Relaxed structures from a DFT study of these cases:
- interstitial N in PtAl2 (Fm-3m)
- a neutral Al vacancy in PtAl2 (Fm-3m)
- N trapped at a vacancy of Al in PtAl2 (Fm-3m)
- a neutral Pt vacancy in PtAl2 (Fm-3m)
- N trapped at a vacancy of Pt in PtAl2 (Fm-3m)
- N migration by the interstitial mechanism in PtAl2 (Fm-3m)

They can include metastable forms, forms that only their symmetry keeps from distorting, and reference structures, such as a clean host or a free molecule. Many lattices were held, and may come from another functional. Learned potentials proposed many of the starting structures, and made any amorphous part.

A supercell (64 Al, 1 N and 32 Pt atoms), relaxed in r2SCAN:
97
Lattice="0 -11.8049 0 -11.8049 0 0 0 0 -11.8049" pbc="T T T"
Pt -11.718 -5.932 -11.718
Pt -5.991 -5.933 -11.718
Al -10.4 -4.246 -10.4
Al -7.309 -4.246 -10.4
Al -4.404 -1.47 -10.38
Al -1.5 -1.47 -10.38
Al -10.334 -10.354 -10.334
Al -7.375 -10.354 -10.334
Al -4.4 -10.337 -10.349
Al -1.504 -10.337 -10.349
Al -10.264 -7.512 -10.264
Al -7.445 -7.513 -10.264
Al -4.429 -7.374 -10.313
Al -1.475 -7.373 -10.313
Al -4.425 -4.439 -10.323
Al -1.479 -4.439 -10.323
Al -10.338 -1.421 -10.338
Al -7.371 -1.421 -10.338
Pt -5.848 -8.899 -8.855
Pt -0.056 -8.898 -8.855
N -8.855 -7.378 -8.855
Pt -2.952 -5.893 -8.855
Pt -8.854 -5.317 -8.854
Pt -5.842 -2.878 -8.855
Pt -0.062 -2.878 -8.855
Pt -8.854 -0.004 -8.855
Pt -2.952 -0.028 -8.855
Al -10.334 -10.354 -7.376
Al -7.375 -10.354 -7.376
Al -4.399 -10.337 -7.362
Al -1.504 -10.337 -7.362
Al -10.264 -7.512 -7.446
Al -7.445 -7.512 -7.446
Al -4.429 -7.374 -7.397
Al -1.475 -7.373 -7.397
Al -4.425 -4.439 -7.387
Al -1.479 -4.439 -7.387
Al -10.338 -1.421 -7.372
Al -7.371 -1.421 -7.372
Al -10.4 -4.246 -7.309
Al -7.308 -4.246 -7.309
Al -4.404 -1.47 -7.33
Al -1.5 -1.47 -7.33
Pt -11.718 -5.932 -5.992
Pt -5.991 -5.933 -5.991
Pt -5.881 -11.788 -5.882
Pt -0.023 -11.788 -5.882
Pt -2.952 -8.833 -5.885
Pt -2.952 -2.988 -5.875
Pt -8.854 -8.898 -5.849
Pt -8.854 -2.878 -5.843
Al -4.453 -7.344 -4.454
Al -1.45 -7.344 -4.454
Al -4.462 -4.488 -4.463
Al -1.442 -4.488 -4.463
Al -10.348 -10.337 -4.4
Al -7.361 -10.337 -4.4
Al -4.414 -10.32 -4.415
Al -1.489 -10.32 -4.415
Al -10.313 -7.373 -4.43
Al -7.396 -7.374 -4.429
Al -10.322 -4.439 -4.426
Al -7.386 -4.439 -4.426
Al -10.38 -1.47 -4.404
Al -7.329 -1.47 -4.404
Al -4.421 -1.492 -4.422
Al -1.482 -1.492 -4.422
Pt -5.884 -8.833 -2.953
Pt -0.02 -8.832 -2.953
Pt -8.854 -5.893 -2.953
Pt -2.952 -5.905 -2.953
Pt -5.874 -2.988 -2.953
Pt -0.03 -2.988 -2.953
Pt -8.854 -0.028 -2.953
Pt -2.951 -0.014 -2.953
Al -10.348 -10.337 -1.505
Al -7.361 -10.336 -1.505
Al -4.414 -10.32 -1.49
Al -1.489 -10.32 -1.49
Al -10.313 -7.374 -1.475
Al -7.396 -7.374 -1.476
Al -4.453 -7.344 -1.451
Al -1.45 -7.344 -1.451
Al -10.323 -4.439 -1.479
Al -7.386 -4.439 -1.479
Al -10.379 -1.47 -1.501
Al -7.329 -1.47 -1.501
Al -4.421 -1.492 -1.483
Al -1.482 -1.492 -1.483
Al -4.462 -4.488 -1.442
Al -1.442 -4.488 -1.442
Pt -8.855 -8.899 -0.056
Pt -8.854 -2.879 -0.062
Pt -5.881 -11.788 -0.023
Pt -0.023 -11.788 -0.023
Pt -2.952 -8.833 -0.021
Pt -2.952 -2.988 -0.031

A supercell (63 Al, 1 N and 32 Pt atoms), relaxed in r2SCAN:
96
Lattice="0 -11.8049 0 -11.8049 0 0 0 0 -11.8049" pbc="T T T"
Pt -3.044 -8.768 -11.786
Pt -3.018 -3.007 -11.792
N -1.444 -11.535 -11.535
Al -1.621 -1.326 -10.512
Al -1.465 -4.405 -10.359
Al -10.226 -10.309 -10.31
Al -7.358 -10.324 -10.325
Al -4.494 -10.313 -10.313
Al -10.344 -7.376 -10.337
Al -7.388 -7.352 -10.311
Al -1.474 -7.36 -10.338
Al -4.46 -7.337 -10.284
Al -10.347 -4.424 -10.345
Al -7.369 -4.449 -10.287
Al -4.429 -4.428 -10.32
Al -10.176 -1.55 -10.296
Al -7.335 -1.482 -10.332
Al -4.448 -1.461 -10.319
Al -1.665 -10.22 -10.221
Pt -0.049 -2.846 -8.96
Pt -0.006 -8.899 -8.9
Pt -3.043 -11.786 -8.768
Pt -5.925 -8.823 -8.824
Pt -8.889 -5.894 -8.833
Pt -2.938 -5.884 -8.847
Pt -5.891 -2.966 -8.841
Pt -8.815 -0.005 -8.817
Al -10.344 -10.336 -7.377
Al -7.388 -10.311 -7.353
Al -1.474 -10.338 -7.361
Al -10.376 -7.387 -7.387
Al -7.404 -7.359 -7.359
Al -4.414 -7.364 -7.364
Al -1.459 -7.389 -7.389
Al -10.4 -4.384 -7.425
Al -7.394 -4.427 -7.37
Al -4.423 -4.436 -7.37
Al -1.442 -4.392 -7.413
Al -10.356 -1.466 -7.388
Al -7.379 -1.502 -7.362
Al -1.488 -1.449 -7.407
Al -4.46 -10.284 -7.338
Al -4.447 -1.508 -7.349
Pt -8.889 -8.833 -5.894
Pt -2.937 -8.847 -5.885
Pt -5.907 -5.899 -5.899
Pt -0.01 -5.895 -5.895
Pt -8.889 -2.972 -5.909
Pt -2.931 -2.967 -5.921
Pt -5.909 -0.007 -5.886
Pt -0.011 -0.006 -5.897
Al -1.465 -10.359 -4.405
Al -10.347 -10.344 -4.424
Al -7.369 -10.287 -4.45
Al -4.429 -10.32 -4.428
Al -10.4 -7.425 -4.384
Al -7.394 -7.37 -4.427
Al -4.423 -7.37 -4.436
Al -1.442 -7.413 -4.392
Al -10.368 -4.411 -4.411
Al -7.389 -4.429 -4.429
Al -4.402 -4.44 -4.441
Al -1.479 -4.415 -4.415
Al -10.341 -1.458 -4.441
Al -7.365 -1.533 -4.447
Al -4.415 -1.518 -4.446
Al -1.481 -1.478 -4.388
Pt -3.018 -11.792 -3.008
Pt -5.89 -8.841 -2.967
Pt -8.89 -5.909 -2.972
Pt -2.931 -5.921 -2.967
Pt -5.865 -2.97 -2.97
Pt -8.776 -0.004 -3.021
Pt -11.793 -2.948 -2.949
Pt -0.049 -8.96 -2.847
Al -10.176 -10.296 -1.55
Al -10.128 -1.607 -1.607
Al -7.335 -10.331 -1.482
Al -4.448 -10.319 -1.461
Al -10.356 -7.387 -1.466
Al -7.379 -7.361 -1.502
Al -4.447 -7.349 -1.508
Al -10.341 -4.44 -1.458
Al -7.365 -4.447 -1.533
Al -4.415 -4.445 -1.519
Al -1.482 -4.387 -1.479
Al -7.31 -1.491 -1.491
Al -4.393 -1.467 -1.467
Al -1.488 -7.407 -1.449
Al -1.622 -10.512 -1.326
Pt -11.279 -0.104 -0.105
Pt -8.815 -8.816 -0.005
Pt -5.908 -5.885 -0.007
Pt -0.012 -5.897 -0.007
Pt -8.776 -3.021 -0.004
Pt -5.906 -0.001 -0.001

A supercell (63 Al, 1 N and 32 Pt atoms), relaxed in r2SCAN:
96
Lattice="0 -11.8049 0 -11.8049 0 0 0 0 -11.8049" pbc="T T T"
Pt -2.816 -8.985 -11.8
Pt -8.804 -8.805 -11.78
Pt -8.984 -2.816 -11.8
N -11.214 -11.215 -11.215
Al -1.507 -1.507 -10.563
Al -1.102 -10.455 -10.456
Al -10.455 -1.103 -10.456
Al -4.387 -10.351 -10.351
Al -4.364 -7.416 -10.371
Al -10.35 -4.387 -10.351
Al -7.416 -4.364 -10.371
Al -7.313 -10.334 -10.335
Al -7.35 -7.35 -10.28
Al -1.45 -7.407 -10.329
Al -10.334 -7.313 -10.335
Al -4.445 -4.446 -10.336
Al -1.476 -4.428 -10.34
Al -7.406 -1.451 -10.329
Al -4.428 -1.477 -10.34
Al -10.118 -10.118 -10.119
Pt -2.816 -11.799 -8.985
Pt -11.799 -2.816 -8.985
Pt -5.859 -8.856 -8.857
Pt -8.856 -5.859 -8.857
Pt -2.941 -5.902 -8.864
Pt -5.901 -2.941 -8.864
Pt -8.805 -11.78 -8.805
Pt -11.779 -8.805 -8.805
Al -4.364 -10.371 -7.417
Al -7.35 -10.279 -7.351
Al -1.45 -10.329 -7.407
Al -10.279 -7.35 -7.351
Al -7.371 -7.372 -7.372
Al -4.419 -7.377 -7.378
Al -1.495 -7.363 -7.364
Al -10.37 -4.364 -7.417
Al -7.377 -4.42 -7.378
Al -4.413 -4.414 -7.393
Al -1.43 -4.384 -7.438
Al -10.328 -1.45 -7.407
Al -7.363 -1.495 -7.364
Al -1.452 -1.452 -7.406
Al -4.383 -1.43 -7.438
Al -10.334 -10.334 -7.314
Pt -8.856 -8.856 -5.859
Pt -2.941 -8.863 -5.902
Pt -5.895 -5.895 -5.896
Pt 0.001 -5.914 -5.915
Pt -8.863 -2.941 -5.902
Pt -2.939 -2.94 -5.941
Pt -5.914 0 -5.915
Pt -0.01 -0.01 -5.882
Al -1.518 -4.473 -4.473
Al -4.472 -1.519 -4.473
Al -10.35 -10.351 -4.388
Al -7.416 -10.371 -4.365
Al -4.445 -10.336 -4.446
Al -1.477 -10.34 -4.429
Al -10.37 -7.416 -4.365
Al -7.377 -7.377 -4.42
Al -4.413 -7.393 -4.414
Al -1.43 -7.437 -4.384
Al -10.335 -4.446 -4.446
Al -7.392 -4.414 -4.414
Al -4.419 -4.42 -4.42
Al -10.34 -1.477 -4.429
Al -1.489 -1.49 -4.407
Al -7.437 -1.43 -4.384
Pt -0.021 -3.038 -3.038
Pt -3.037 -0.021 -3.038
Pt -5.901 -8.863 -2.942
Pt -8.863 -5.901 -2.942
Pt -2.939 -5.941 -2.941
Pt -5.94 -2.94 -2.941
Pt -8.984 -11.8 -2.817
Pt -11.799 -8.985 -2.817
Al -1.507 -10.563 -1.508
Al -7.406 -10.329 -1.451
Al -4.428 -10.34 -1.477
Al -10.328 -7.407 -1.451
Al -7.363 -7.363 -1.495
Al -1.452 -7.406 -1.453
Al -4.472 -4.473 -1.52
Al -10.339 -4.428 -1.477
Al -1.489 -4.407 -1.49
Al -10.562 -1.508 -1.508
Al -7.405 -1.453 -1.453
Al -4.406 -1.49 -1.49
Al -4.383 -7.437 -1.431
Al -7.437 -4.384 -1.431
Pt -1.327 -1.328 -1.328
Al -10.455 -10.455 -1.103
Pt -5.914 -5.914 0
Pt -0.01 -5.882 -0.011
Pt -3.037 -3.038 -0.022
Pt -5.882 -0.011 -0.011

A supercell (64 Al, 1 N and 31 Pt atoms), relaxed in r2SCAN:
96
Lattice="0 -11.8049 0 -11.8049 0 0 0 0 -11.8049" pbc="T T T"
Al -1.475 -10.449 -10.45
Al -1.474 -1.356 -10.45
Al -7.338 -10.332 -10.332
Al -4.409 -10.335 -10.334
Al -10.347 -7.371 -10.333
Al -7.388 -7.378 -10.32
Al -4.424 -7.374 -10.333
Al -1.475 -7.381 -10.343
Al -10.347 -4.436 -10.333
Al -7.388 -4.429 -10.32
Al -4.423 -4.433 -10.334
Al -1.475 -4.427 -10.343
Al -7.337 -1.474 -10.332
Al -4.409 -1.472 -10.335
Al -10.208 -10.248 -10.248
Al -10.207 -1.56 -10.248
Pt -5.881 -8.854 -8.853
Pt -0.04 -8.943 -8.943
Pt -5.88 -2.953 -8.854
Pt -0.041 -2.864 -8.943
Pt -8.86 -0.001 -8.87
Pt -2.935 -0.001 -8.856
Pt -8.882 -5.903 -8.841
Pt -2.941 -5.904 -8.85
Al -10.347 -10.334 -7.37
Al -7.388 -10.32 -7.378
Al -4.424 -10.334 -7.373
Al -1.475 -10.343 -7.381
Al -10.382 -7.407 -7.407
Al -7.39 -7.388 -7.388
Al -4.423 -7.375 -7.375
Al -1.454 -7.401 -7.401
Al -10.383 -4.399 -7.407
Al -7.39 -4.418 -7.388
Al -4.422 -4.432 -7.375
Al -1.454 -4.406 -7.401
Al -10.348 -1.473 -7.371
Al -7.388 -1.487 -7.378
Al -4.423 -1.473 -7.374
Al -1.475 -1.464 -7.381
Pt -8.882 -8.841 -5.903
Pt -2.941 -8.85 -5.904
Pt -5.915 -5.903 -5.903
Pt -0.011 -5.903 -5.903
Pt -8.882 -2.966 -5.903
Pt -2.941 -2.957 -5.903
Pt -5.917 -0.001 -5.903
Pt 0 -0.001 -5.903
Al -10.347 -10.334 -4.436
Al -7.388 -10.32 -4.429
Al -4.423 -10.334 -4.433
Al -1.475 -10.343 -4.426
Al -10.382 -7.408 -4.399
Al -7.39 -7.388 -4.419
Al -4.422 -7.375 -4.432
Al -1.454 -7.401 -4.406
Al -10.382 -4.399 -4.399
Al -7.39 -4.418 -4.418
Al -4.422 -4.432 -4.431
Al -1.454 -4.406 -4.406
Al -10.347 -1.473 -4.436
Al -7.388 -1.487 -4.429
Al -4.423 -1.473 -4.433
Al -1.475 -1.464 -4.426
Pt -5.881 -8.854 -2.954
Pt -8.882 -5.904 -2.965
Pt -2.942 -5.903 -2.957
Pt -5.88 -2.953 -2.953
Pt -0.041 -8.943 -2.864
Pt -0.041 -2.864 -2.863
Pt -8.86 -0.001 -2.937
Pt -2.933 0 -2.95
Al -10.207 -10.248 -1.559
Al -10.207 -1.559 -1.559
Al -7.337 -10.332 -1.474
Al -4.409 -10.335 -1.472
Al -10.347 -7.371 -1.473
Al -7.388 -7.378 -1.486
Al -4.424 -7.374 -1.473
Al -1.476 -7.381 -1.464
Al -10.347 -4.436 -1.473
Al -7.388 -4.429 -1.487
Al -4.423 -4.433 -1.472
Al -1.475 -4.426 -1.464
Al -7.337 -1.474 -1.474
Al -4.408 -1.472 -1.472
Al -1.475 -10.449 -1.356
Al -1.474 -1.356 -1.356
Pt -8.86 -8.87 -0.001
Pt -2.935 -8.856 -0.001
Pt -5.917 -5.904 -0.001
Pt 0.001 -5.904 -0.001
Pt -8.859 -2.938 -0.001
Pt -2.933 -2.95 0
Pt -5.893 -0.001 -0.001
N -0.95 0 0

A supercell (64 Al, 1 N and 31 Pt atoms), relaxed in r2SCAN:
96
Lattice="0 -11.8049 0 -11.8049 0 0 0 0 -11.8049" pbc="T T T"
Pt -5.905 -11.803 -11.803
Pt -8.851 -8.852 -11.79
Pt -11.803 -5.905 -11.803
Al -1.319 -1.319 -10.648
Al -4.411 -10.354 -10.353
Al -4.383 -7.413 -10.381
Al -10.353 -4.412 -10.353
Al -7.413 -4.383 -10.381
Al -1.488 -4.404 -10.352
Al -4.404 -1.488 -10.352
Al -7.338 -10.324 -10.324
Al -7.365 -7.366 -10.305
Al -1.463 -7.355 -10.342
Al -10.323 -7.338 -10.324
Al -4.438 -4.438 -10.336
Al -7.354 -1.463 -10.342
Al -10.189 -10.19 -10.189
Al -1.537 -10.198 -10.198
Al -10.198 -1.537 -10.198
Pt -8.851 -11.79 -8.851
Pt -11.789 -8.852 -8.851
Pt -5.857 -8.86 -8.86
Pt -8.86 -5.857 -8.86
Pt -2.951 -5.901 -8.868
Pt -5.9 -2.951 -8.868
Pt -0.046 -2.857 -8.944
Pt -2.856 -0.046 -8.944
Al -4.383 -10.382 -7.413
Al -7.365 -10.305 -7.365
Al -1.463 -10.342 -7.354
Al -10.305 -7.366 -7.365
Al -7.393 -7.393 -7.393
Al -4.41 -7.385 -7.385
Al -1.477 -7.38 -7.38
Al -10.381 -4.383 -7.413
Al -7.385 -4.411 -7.384
Al -4.427 -4.428 -7.384
Al -1.462 -4.408 -7.413
Al -10.342 -1.463 -7.354
Al -7.38 -1.478 -7.38
Al -4.408 -1.463 -7.413
Al -1.472 -1.472 -7.375
Al -10.323 -10.324 -7.338
Pt -11.803 -11.803 -5.905
Pt -8.86 -8.86 -5.857
Pt -2.951 -8.868 -5.9
Pt -5.913 -5.914 -5.913
Pt -0.005 -5.911 -5.911
Pt -8.868 -2.951 -5.9
Pt -2.955 -2.955 -5.907
Pt -5.911 -0.006 -5.911
Al -1.471 -1.472 -4.453
Al -10.353 -10.354 -4.411
Al -7.413 -10.382 -4.383
Al -1.488 -10.352 -4.404
Al -4.438 -10.336 -4.438
Al -10.381 -7.413 -4.383
Al -7.385 -7.385 -4.41
Al -4.427 -7.385 -4.428
Al -1.462 -7.413 -4.408
Al -10.336 -4.438 -4.437
Al -7.385 -4.428 -4.427
Al -4.435 -4.436 -4.435
Al -1.486 -4.444 -4.443
Al -10.352 -1.488 -4.404
Al -7.413 -1.463 -4.408
Al -4.443 -1.487 -4.443
Pt -5.9 -8.868 -2.951
Pt -8.868 -5.901 -2.951
Pt -2.955 -5.908 -2.955
Pt -5.907 -2.955 -2.955
Pt -0.015 -2.961 -2.961
Pt -2.961 -0.015 -2.961
Pt -0.046 -8.945 -2.856
Pt -8.944 -0.046 -2.856
Al -1.597 -1.598 -1.597
Al -4.404 -10.352 -1.488
Al -7.354 -10.342 -1.463
Al -10.198 -10.199 -1.536
Al -10.342 -7.355 -1.463
Al -7.38 -7.381 -1.477
Al -4.408 -7.413 -1.462
Al -1.472 -7.375 -1.472
Al -1.471 -4.454 -1.471
Al -10.352 -4.404 -1.488
Al -7.413 -4.408 -1.462
Al -4.443 -4.444 -1.486
Al -7.375 -1.472 -1.472
Al -4.453 -1.472 -1.471
Al -1.319 -10.649 -1.318
Al -10.648 -1.319 -1.319
N -0.475 -0.476 -0.475
Pt -2.857 -8.944 -0.046
Pt -5.911 -5.911 -0.005
Pt -2.961 -2.961 -0.015
Pt -8.944 -2.857 -0.046
